Relaxed structures from a DFT study of Zr on Si's site at the extrinsic stacking fault on (111) in Si (Fd-3m)

They can include metastable forms, forms that only their symmetry keeps from distorting, and reference structures, such as a clean host or a free molecule. Many lattices were held, and may come from another functional. Learned potentials proposed many of the starting structures, and made any amorphous part.

A periodic cell with the fault and a point defect at one site (239 Si and 1 Zr atoms), relaxed in r2SCAN:
240
Lattice="11.54 -6.6626 0 0 13.3252 0 0 0 31.4439" pbc="T T T"
Si 3.847 -0.04 0.032
Si 7.7 -0.003 -0.002
Si 1.889 3.351 0.031
Si 5.805 3.351 0.031
Si 3.847 6.67 -0.002
Si 11.535 6.659 -0.002
Zr 3.847 2.222 2.243
Si 9.563 -3.318 2.346
Si 7.7 -0.004 2.347
Si 11.502 0.041 2.346
Si 9.671 3.344 2.346
Si 3.846 6.671 2.347
Si 7.732 6.703 2.346
Si 11.532 6.658 2.347
Si 1.908 9.94 2.346
Si 5.787 9.94 2.346
Si 3.847 -0.313 2.408
Si 1.653 3.488 2.407
Si 6.042 3.488 2.406
Si 7.694 -4.441 3.144
Si 9.616 -1.11 3.138
Si 9.617 5.552 3.138
Si 0.001 8.884 3.144
Si 3.847 8.883 3.138
Si 11.426 -4.458 3.154
Si 5.841 -1.202 3.155
Si 7.808 2.205 3.154
Si 1.88 5.66 3.154
Si 5.813 5.659 3.154
Si 1.852 12.124 3.154
Si 3.847 2.221 5.106
Si 7.693 -4.442 5.495
Si 11.537 -4.449 5.498
Si 5.778 -1.109 5.498
Si 9.615 -1.11 5.493
Si 7.696 2.214 5.498
Si 1.928 5.558 5.498
Si 5.765 5.558 5.498
Si 9.618 5.553 5.493
Si 0 8.884 5.495
Si 3.847 8.882 5.493
Si 1.916 12.216 5.498
Si 1.989 1.149 6.172
Si 5.704 1.149 6.172
Si 3.847 4.366 6.172
Si 3.847 -2.221 6.265
Si 7.696 -2.222 6.281
Si 9.619 1.11 6.281
Si 0 4.442 6.265
Si 7.694 4.442 6.265
Si 11.538 4.441 6.281
Si 1.923 7.776 6.281
Si 5.77 7.775 6.281
Si 9.615 7.772 6.281
Si 3.847 -2.217 8.62
Si 7.695 -2.221 8.63
Si 1.94 1.121 8.551
Si 5.753 1.121 8.551
Si 9.617 1.109 8.63
Si 0.003 4.44 8.619
Si 3.847 4.422 8.551
Si 7.69 4.44 8.62
Si 11.538 4.442 8.63
Si 1.924 7.775 8.63
Si 5.769 7.775 8.63
Si 9.616 7.771 8.63
Si 5.768 -3.329 9.409
Si 9.62 -3.331 9.409
Si 0.02 0.012 9.379
Si 3.847 0.011 9.38
Si 7.674 0.012 9.379
Si 1.933 3.326 9.38
Si 5.761 3.326 9.38
Si 9.614 3.332 9.409
Si 3.847 6.64 9.379
Si 0.001 6.66 9.409
Si 7.692 6.66 9.409
Si 1.925 9.996 9.409
Si 0.009 0.006 11.739
Si 3.846 0.005 11.739
Si 7.683 0.006 11.74
Si 1.927 3.329 11.739
Si 5.766 3.329 11.739
Si 3.846 6.651 11.74
Si 5.768 -3.33 11.76
Si 9.618 -3.331 11.76
Si 9.615 3.332 11.76
Si 0 6.661 11.76
Si 7.693 6.661 11.76
Si 1.924 9.995 11.76
Si 7.693 -4.442 12.545
Si 1.927 -1.106 12.539
Si 5.766 -1.106 12.539
Si 9.609 -1.106 12.537
Si 0.005 2.223 12.539
Si 3.847 2.221 12.539
Si 7.688 2.223 12.539
Si 1.925 5.547 12.539
Si 5.769 5.547 12.539
Si 9.624 5.557 12.537
Si 0 8.884 12.545
Si 3.847 8.875 12.537
Si 7.693 -4.442 14.919
Si 1.925 -1.109 14.915
Si 5.769 -1.109 14.915
Si 9.613 -1.108 14.914
Si 0.002 2.221 14.915
Si 3.847 2.221 14.915
Si 7.691 2.221 14.915
Si 1.924 5.55 14.915
Si 5.769 5.55 14.915
Si 9.62 5.554 14.914
Si 0 8.884 14.919
Si 3.847 8.88 14.914
Si 5.769 -3.331 15.704
Si 9.618 -3.33 15.704
Si 0.002 0.001 15.706
Si 3.847 0.001 15.706
Si 7.691 0.001 15.706
Si 1.924 3.331 15.706
Si 5.769 3.331 15.706
Si 9.616 3.332 15.704
Si 0 6.661 15.704
Si 3.847 6.66 15.706
Si 7.694 6.661 15.704
Si 1.925 9.994 15.704
Si 5.77 -3.331 18.058
Si 9.618 -3.331 18.058
Si 0.001 0 18.059
Si 3.847 0.001 18.059
Si 7.693 0 18.059
Si 1.924 3.331 18.059
Si 5.77 3.331 18.059
Si 9.616 3.332 18.058
Si 0.001 6.662 18.058
Si 3.847 6.662 18.059
Si 7.694 6.662 18.058
Si 1.924 9.995 18.058
Si 9.616 -5.552 18.847
Si 3.847 -2.22 18.848
Si 7.694 -2.221 18.847
Si 1.924 1.111 18.848
Si 5.77 1.111 18.848
Si 9.617 1.11 18.847
Si 0.001 4.441 18.848
Si 3.847 4.441 18.848
Si 7.693 4.441 18.848
Si 1.924 7.774 18.847
Si 5.77 7.773 18.847
Si 0 11.104 18.847
Si 9.616 -5.553 21.223
Si 3.847 -2.22 21.224
Si 7.695 -2.221 21.223
Si 1.924 1.111 21.223
Si 5.77 1.111 21.223
Si 9.618 1.11 21.223
Si 0.001 4.441 21.224
Si 3.847 4.441 21.223
Si 7.693 4.441 21.224
Si 1.924 7.774 21.223
Si 5.77 7.774 21.223
Si -0.001 11.104 21.223
Si 5.771 -3.33 22.014
Si 9.619 -3.332 22.014
Si 0.001 0 22.012
Si 3.847 0.001 22.014
Si 7.694 0 22.012
Si 1.925 3.331 22.014
Si 5.77 3.331 22.014
Si 9.616 3.33 22.014
Si 0.002 6.662 22.014
Si 3.847 6.662 22.012
Si 7.692 6.662 22.014
Si 1.924 9.996 22.014
Si 5.77 -3.329 24.37
Si 9.619 -3.333 24.37
Si 0.001 0 24.367
Si 3.847 0.001 24.369
Si 7.693 0 24.367
Si 1.925 3.33 24.369
Si 5.769 3.33 24.369
Si 9.614 3.329 24.37
Si 0.003 6.661 24.37
Si 3.847 6.661 24.367
Si 7.691 6.661 24.37
Si 1.923 9.997 24.37
Si 9.616 -1.11 25.15
Si 9.617 5.552 25.15
Si 3.847 8.883 25.15
Si 7.694 -4.442 25.152
Si 1.924 -1.106 25.158
Si 5.77 -1.106 25.158
Si 0.004 2.219 25.158
Si 3.847 2.221 25.159
Si 7.69 2.219 25.158
Si 1.927 5.55 25.158
Si 5.767 5.55 25.158
Si 0 8.883 25.152
Si 7.693 -4.442 27.506
Si 1.925 -1.105 27.517
Si 5.768 -1.105 27.517
Si 9.613 -1.109 27.505
Si 0.006 2.219 27.517
Si 3.847 2.221 27.519
Si 7.688 2.22 27.517
Si 1.927 5.548 27.517
Si 5.767 5.548 27.517
Si 9.62 5.554 27.505
Si 0 8.883 27.506
Si 3.847 8.879 27.505
Si 9.619 -5.551 28.291
Si 7.692 -2.22 28.291
Si 11.537 -2.219 28.291
Si 1.931 1.114 28.32
Si 5.763 1.114 28.32
Si 9.615 1.112 28.291
Si 3.847 4.433 28.32
Si 7.698 4.444 28.291
Si 1.923 7.771 28.291
Si 5.77 7.771 28.291
Si 0.002 11.105 28.291
Si 3.847 11.1 28.292
Si 9.618 -5.551 30.644
Si 7.691 -2.221 30.644
Si 11.523 -2.211 30.646
Si 9.616 1.112 30.644
Si 7.711 4.451 30.646
Si 1.923 7.771 30.644
Si 5.771 7.771 30.644
Si 0.002 11.104 30.644
Si 3.847 11.084 30.646
Si 1.927 1.112 30.692
Si 5.767 1.111 30.692
Si 3.847 4.439 30.692
Si 9.608 -3.332 31.438
Si 11.537 0.008 31.438
Si 9.626 3.33 31.438
Si 7.697 6.671 31.438
Si 1.918 9.987 31.438
Si 5.775 9.987 31.438

A periodic cell with the fault and a point defect at one site (239 Si and 1 Zr atoms), relaxed in r2SCAN:
240
Lattice="11.54 -6.6626 0 0 13.3252 0 0 0 31.4439" pbc="T T T"
Si 1.995 3.29 0.084
Si 3.714 -0.235 2.161
Si 5.91 3.564 2.161
Si 11.532 -6.654 2.338
Si 9.694 -3.328 2.348
Si 7.675 0.01 2.325
Si 9.644 3.322 2.327
Si 0.036 6.595 2.348
Si 3.835 6.665 2.338
Si 7.729 6.712 2.333
Si 1.899 9.938 2.333
Si 5.791 9.974 2.327
Si 2.236 3.151 2.466
Si 7.75 -4.408 3.12
Si 5.733 -1.124 3.087
Si 9.615 -1.109 3.12
Si 0.12 2.235 3.121
Si 7.688 2.26 3.087
Si 1.971 5.442 3.121
Si 9.617 5.551 3.121
Si 5.803 5.662 3.129
Si 0 8.818 3.12
Si 3.849 8.883 3.121
Si 1.844 12.131 3.129
Zr 4.569 1.804 3.42
Si 7.669 -4.417 5.476
Si 11.51 -4.432 5.475
Si 5.722 -1.079 5.461
Si 9.599 -1.1 5.474
Si 7.642 2.247 5.462
Si 11.506 2.231 5.476
Si 1.9 5.574 5.475
Si 5.756 5.573 5.485
Si 9.596 5.569 5.477
Si 3.822 8.893 5.477
Si 1.899 12.217 5.485
Si 3.685 2.315 5.753
Si 9.587 -5.532 6.265
Si 7.663 -2.189 6.253
Si 11.523 -2.211 6.267
Si 5.706 1.147 6.287
Si 9.574 1.122 6.253
Si 7.673 4.461 6.266
Si 11.512 4.451 6.268
Si 1.892 7.79 6.266
Si 5.749 7.794 6.268
Si 3.82 11.113 6.266
Si 1.822 1.084 6.352
Si 3.819 4.544 6.352
Si 7.663 -2.2 8.613
Si 11.514 -2.206 8.621
Si 5.738 1.129 8.641
Si 9.583 1.126 8.613
Si 7.67 4.457 8.623
Si 11.511 4.454 8.627
Si 1.897 7.791 8.624
Si 5.746 7.792 8.627
Si 9.588 7.788 8.623
Si 3.822 11.117 8.623
Si 1.862 1.104 8.685
Si 3.822 4.499 8.685
Si 5.748 -3.313 9.408
Si 9.588 -3.314 9.401
Si 3.813 0.009 9.415
Si 7.667 0.016 9.41
Si 11.511 0.017 9.401
Si 1.895 3.348 9.416
Si 9.59 3.342 9.408
Si 5.746 3.356 9.415
Si 3.82 6.71 9.446
Si 7.667 6.678 9.409
Si 11.486 6.662 9.446
Si 1.897 10.01 9.409
Si 5.751 -3.317 11.763
Si 9.593 -3.318 11.757
Si 3.827 0.01 11.767
Si 7.672 0.012 11.764
Si 11.517 0.014 11.757
Si 1.9 3.345 11.767
Si 5.751 3.343 11.767
Si 9.595 3.341 11.763
Si 3.825 6.692 11.788
Si 7.671 6.674 11.763
Si 11.504 6.667 11.788
Si 1.903 10.008 11.763
Si 7.673 -4.43 12.549
Si 9.597 -1.099 12.548
Si 3.826 2.233 12.55
Si 11.52 2.233 12.549
Si 11.515 -4.429 12.551
Si 5.752 -1.099 12.553
Si 7.675 2.231 12.553
Si 1.9 5.568 12.551
Si 5.749 5.566 12.553
Si 9.585 5.557 12.565
Si 3.827 8.909 12.565
Si 1.901 12.226 12.553
Si 7.68 -4.434 14.923
Si 11.525 -4.433 14.924
Si 1.911 -1.103 14.926
Si 5.758 -1.103 14.925
Si 9.604 -1.103 14.921
Si 3.834 2.229 14.923
Si 7.681 2.227 14.925
Si 11.527 2.228 14.923
Si 1.909 5.561 14.923
Si 5.757 5.56 14.926
Si 9.599 5.556 14.933
Si 3.834 8.897 14.933
Si 11.526 -6.656 15.71
Si 5.761 -3.323 15.714
Si 9.603 -3.323 15.71
Si 3.835 0.007 15.71
Si 7.682 0.006 15.71
Si 11.527 0.007 15.71
Si 1.91 3.339 15.708
Si 5.758 3.337 15.71
Si 9.604 3.335 15.714
Si 3.834 6.671 15.71
Si 7.679 6.671 15.714
Si 1.909 10.002 15.714
Si 11.535 -6.659 18.06
Si 5.766 -3.327 18.063
Si 9.611 -3.327 18.06
Si 3.843 0.003 18.06
Si 7.689 0.003 18.06
Si 11.534 0.003 18.06
Si 1.918 3.335 18.058
Si 5.766 3.333 18.06
Si 9.611 3.333 18.063
Si 3.841 6.666 18.06
Si 7.687 6.667 18.063
Si 1.917 9.998 18.063
Si 9.612 -5.548 18.846
Si 3.842 -2.218 18.847
Si 7.69 -2.218 18.848
Si 11.536 -2.218 18.845
Si 1.92 1.114 18.843
Si 5.767 1.112 18.848
Si 9.612 1.112 18.848
Si 3.842 4.443 18.843
Si 7.689 4.444 18.847
Si 11.535 4.445 18.847
Si 1.918 7.775 18.846
Si 5.764 7.776 18.847
Si 9.621 -5.553 21.218
Si 3.85 -2.223 21.219
Si 7.698 -2.223 21.219
Si 1.93 1.11 21.215
Si 5.776 1.107 21.222
Si 9.621 1.108 21.219
Si 0.004 4.44 21.218
Si 3.851 4.436 21.215
Si 7.697 4.44 21.22
Si 1.926 7.77 21.218
Si 5.773 7.771 21.218
Si 0.004 11.103 21.218
Si 5.775 -3.334 22.005
Si 9.621 -3.333 22.007
Si 0.008 0 21.998
Si 3.853 -0.002 22.007
Si 7.701 -0.004 22.009
Si 1.928 3.329 22.004
Si 5.775 3.328 22.007
Si 9.622 3.329 22.005
Si 0.004 6.66 22.007
Si 3.851 6.656 21.999
Si 7.698 6.661 22.005
Si 1.927 9.991 22.004
Si 0.017 -0.001 24.347
Si 3.856 6.648 24.347
Si 9.627 -3.336 24.359
Si 3.859 -0.007 24.359
Si 7.711 -0.01 24.362
Si 1.933 3.325 24.356
Si 5.782 3.324 24.36
Si 9.629 3.326 24.356
Si 0.01 6.656 24.359
Si 7.705 6.658 24.356
Si 1.933 9.986 24.356
Si 5.781 9.986 24.356
Si 7.705 -4.448 25.142
Si 1.935 -1.117 25.138
Si 5.785 -1.119 25.139
Si 0.011 2.216 25.139
Si 3.857 2.215 25.141
Si 7.708 2.212 25.139
Si 1.933 5.545 25.139
Si 5.782 5.546 25.138
Si 9.638 5.552 25.124
Si 0.011 8.876 25.142
Si 3.857 8.865 25.124
Si 9.635 -1.121 25.154
Si 7.71 -4.451 27.497
Si 1.942 -1.122 27.491
Si 5.792 -1.125 27.492
Si 9.648 -1.129 27.514
Si 0.017 2.214 27.493
Si 3.86 2.213 27.495
Si 7.717 2.209 27.492
Si 1.937 5.541 27.493
Si 5.789 5.542 27.492
Si 9.652 5.555 27.472
Si 0.016 8.873 27.498
Si 3.861 8.851 27.472
Si 7.736 4.444 28.237
Si 3.865 11.067 28.237
Si 9.636 -5.558 28.28
Si 7.716 -2.231 28.286
Si 1.936 1.102 28.275
Si 5.788 1.1 28.269
Si 9.637 1.096 28.286
Si 0.036 4.421 28.312
Si 3.861 4.436 28.275
Si 1.938 7.759 28.28
Si 5.787 7.761 28.278
Si 0.019 11.095 28.278
Si 9.639 -5.556 30.638
Si 7.725 -2.235 30.643
Si 1.933 1.11 30.627
Si 5.79 1.098 30.623
Si 9.644 1.09 30.643
Si 3.852 4.433 30.628
Si 7.751 4.452 30.576
Si 1.938 7.755 30.637
Si 5.787 7.759 30.635
Si 3.866 11.049 30.576
Si 0.021 11.096 30.635
Si 0.069 4.401 30.679
Si 3.853 -0.059 31.305
Si 5.824 3.355 31.305
Si 5.793 -3.343 31.412
Si 9.655 -3.338 31.435
Si 0.018 -0.01 31.424
Si 7.708 -0.008 31.414
Si 9.638 3.318 31.412
Si 0.025 6.632 31.435
Si 3.864 6.652 31.424
Si 7.715 6.657 31.417
Si 1.939 9.977 31.417

A periodic cell with the fault and a point defect at one site (239 Si and 1 Zr atoms), relaxed in r2SCAN:
240
Lattice="11.54 -6.6626 0 0 13.3252 0 0 0 31.4439" pbc="T T T"
Si 3.845 -0.234 2.246
Si 1.722 3.446 2.246
Si 5.963 3.443 2.25
Si 9.585 -3.328 2.336
Si 7.694 -0.003 2.332
Si 11.518 0.022 2.336
Si 9.644 3.335 2.336
Si 3.844 6.664 2.332
Si 7.711 6.684 2.336
Si 11.536 6.66 2.331
Si 1.91 9.964 2.336
Si 5.778 9.964 2.336
Si 11.487 -4.446 3.126
Si 5.798 -1.156 3.126
Si 9.614 -1.112 3.124
Zr 3.84 2.215 3.129
Si 7.743 2.217 3.126
Si 11.538 2.218 3.127
Si 1.898 5.599 3.126
Si 5.791 5.597 3.126
Si 9.615 5.551 3.124
Si 3.845 8.882 3.124
Si 7.691 8.882 3.127
Si 1.892 12.17 3.125
Si 11.536 -4.44 5.485
Si 5.766 -1.116 5.485
Si 9.612 -1.109 5.481
Si 7.695 2.223 5.484
Si 11.539 2.22 5.484
Si 1.917 5.551 5.485
Si 5.773 5.552 5.485
Si 9.618 5.553 5.48
Si 3.845 8.878 5.481
Si 7.692 8.883 5.484
Si 1.924 12.21 5.484
Si 3.847 2.221 5.735
Si 7.691 -2.222 6.271
Si 11.534 -2.22 6.27
Si 1.892 1.092 6.315
Si 5.802 1.091 6.316
Si 9.616 1.11 6.272
Si 7.696 4.443 6.269
Si 3.846 4.479 6.316
Si 1.921 7.772 6.271
Si 5.77 7.772 6.272
Si 9.615 7.773 6.271
Si -0.001 11.103 6.271
Si 3.845 11.098 6.27
Si 7.694 -2.222 8.629
Si 11.538 -2.221 8.626
Si 9.617 1.108 8.629
Si 7.693 4.441 8.625
Si 11.537 4.44 8.628
Si 1.923 7.774 8.629
Si 5.768 7.775 8.629
Si 9.614 7.771 8.628
Si 3.845 11.102 8.626
Si 1.898 1.096 8.66
Si 5.793 1.095 8.66
Si 3.845 4.469 8.66
Si 5.77 -3.331 9.411
Si 9.616 -3.334 9.411
Si 3.845 -0.003 9.411
Si 7.709 -0.011 9.436
Si 1.921 3.331 9.411
Si 5.77 3.331 9.411
Si 9.615 3.329 9.411
Si 0.001 6.662 9.411
Si 3.846 6.682 9.435
Si 7.69 6.662 9.411
Si 11.522 6.652 9.435
Si 1.921 9.994 9.411
Si 5.769 -3.331 11.764
Si 9.616 -3.333 11.765
Si 3.845 -0.002 11.764
Si 7.702 -0.006 11.781
Si 1.921 3.331 11.764
Si 5.77 3.331 11.764
Si 9.615 3.33 11.764
Si 0 6.662 11.765
Si 3.845 6.673 11.78
Si 7.691 6.662 11.764
Si 11.529 6.657 11.78
Si 1.922 9.994 11.764
Si 3.846 2.22 12.548
Si 11.538 -4.443 12.553
Si 5.77 -1.112 12.553
Si 9.623 -1.115 12.561
Si 7.693 2.219 12.552
Si 11.539 2.22 12.551
Si 9.608 5.547 12.56
Si 1.922 5.553 12.553
Si 5.769 5.553 12.552
Si 3.846 8.891 12.561
Si 7.692 8.883 12.551
Si 1.921 12.214 12.553
Si 7.692 -4.442 14.924
Si 11.539 -4.442 14.925
Si 1.922 -1.111 14.925
Si 5.769 -1.111 14.925
Si 9.619 -1.113 14.93
Si 3.846 2.22 14.921
Si 7.693 2.22 14.924
Si 9.613 5.55 14.93
Si 1.922 5.552 14.925
Si 5.769 5.552 14.924
Si -0.001 8.883 14.924
Si 3.846 8.887 14.93
Si 5.77 -3.331 15.712
Si 9.616 -3.334 15.713
Si 3.846 0 15.709
Si 7.693 -0.001 15.71
Si 1.922 3.331 15.709
Si 5.769 3.331 15.709
Si 9.615 3.329 15.712
Si 0 6.663 15.712
Si 3.845 6.663 15.71
Si 7.691 6.663 15.712
Si 11.538 6.662 15.71
Si 1.921 9.994 15.712
Si 5.77 -3.331 18.061
Si 9.616 -3.332 18.061
Si -0.001 0 18.059
Si 3.846 0 18.058
Si 7.693 0 18.06
Si 1.923 3.331 18.058
Si 5.769 3.331 18.058
Si 9.616 3.33 18.061
Si 0 6.662 18.061
Si 3.846 6.662 18.06
Si 7.692 6.663 18.061
Si 1.922 9.994 18.061
Si 3.846 -2.221 18.845
Si 7.693 -2.221 18.846
Si 1.923 1.11 18.843
Si 5.769 1.11 18.843
Si 9.616 1.109 18.846
Si 0 4.441 18.845
Si 3.846 4.441 18.843
Si 7.692 4.441 18.845
Si 11.539 4.441 18.845
Si 1.923 7.773 18.845
Si 5.769 7.773 18.845
Si 9.615 7.772 18.845
Si 9.616 -5.553 21.216
Si 3.846 -2.221 21.218
Si 7.692 -2.221 21.217
Si 1.924 1.111 21.215
Si 5.768 1.111 21.215
Si 9.616 1.11 21.217
Si 0 4.441 21.218
Si 3.846 4.44 21.215
Si 7.692 4.441 21.217
Si 1.922 7.772 21.217
Si 5.769 7.773 21.217
Si -0.001 11.104 21.216
Si 5.769 -3.332 22.004
Si 9.616 -3.332 22.004
Si 0.001 0.001 21.999
Si 3.846 0 22.004
Si 7.691 0.001 21.999
Si 1.923 3.331 22.004
Si 5.769 3.331 22.004
Si 9.616 3.331 22.003
Si -0.001 6.662 22.003
Si 3.846 6.66 21.999
Si 7.693 6.662 22.003
Si 1.922 9.993 22.003
Si 0.002 0.001 24.348
Si 7.688 0.001 24.348
Si 3.845 6.658 24.348
Si 9.614 -3.332 24.355
Si 3.845 0 24.356
Si 11.538 0 24.355
Si 1.922 3.33 24.357
Si 5.768 3.33 24.356
Si 9.616 3.331 24.355
Si 7.693 6.662 24.355
Si 1.922 9.992 24.355
Si 5.769 9.992 24.355
Si 7.692 -4.442 25.139
Si 11.538 -4.443 25.136
Si 5.769 -1.111 25.136
Si 9.609 -1.107 25.129
Si 3.845 2.22 25.142
Si 7.692 2.22 25.136
Si 11.539 2.22 25.139
Si 1.922 5.552 25.136
Si 5.769 5.552 25.136
Si 9.621 5.555 25.129
Si 3.846 8.876 25.129
Si 1.921 12.214 25.136
Si 11.536 -4.442 27.49
Si 5.768 -1.114 27.49
Si 9.603 -1.105 27.479
Si 3.845 2.22 27.497
Si 7.693 2.22 27.489
Si 11.538 2.22 27.494
Si 1.919 5.552 27.49
Si 5.77 5.552 27.489
Si 9.626 5.557 27.479
Si 3.845 8.869 27.479
Si 7.691 8.882 27.494
Si 1.922 12.211 27.489
Si 9.616 -5.552 28.277
Si 7.69 -2.222 28.277
Si 11.523 -2.214 28.251
Si 1.92 1.108 28.276
Si 5.77 1.108 28.276
Si 9.614 1.111 28.277
Si 3.845 4.443 28.276
Si 7.706 4.449 28.251
Si 1.921 7.77 28.277
Si 5.769 7.77 28.277
Si 0 11.104 28.277
Si 3.845 11.086 28.251
Si 7.69 -2.224 30.634
Si 11.517 -2.211 30.596
Si 1.916 1.106 30.631
Si 5.773 1.105 30.631
Si 9.616 1.11 30.634
Si 3.844 4.447 30.631
Si 11.538 4.439 30.634
Si 7.711 4.452 30.596
Si 1.92 7.772 30.634
Si 5.769 7.772 30.634
Si 9.614 7.772 30.634
Si 3.844 11.079 30.596
Si 9.614 -3.332 31.42
Si 3.845 -0.032 31.367
Si 7.695 -0.003 31.42
Si 11.537 -0.002 31.42
Si 1.895 3.346 31.366
Si 5.794 3.345 31.368
Si 9.615 3.331 31.42
Si 3.845 6.665 31.42
Si 7.692 6.661 31.42
Si 11.535 6.66 31.42
Si 1.921 9.992 31.42
Si 5.767 9.992 31.42
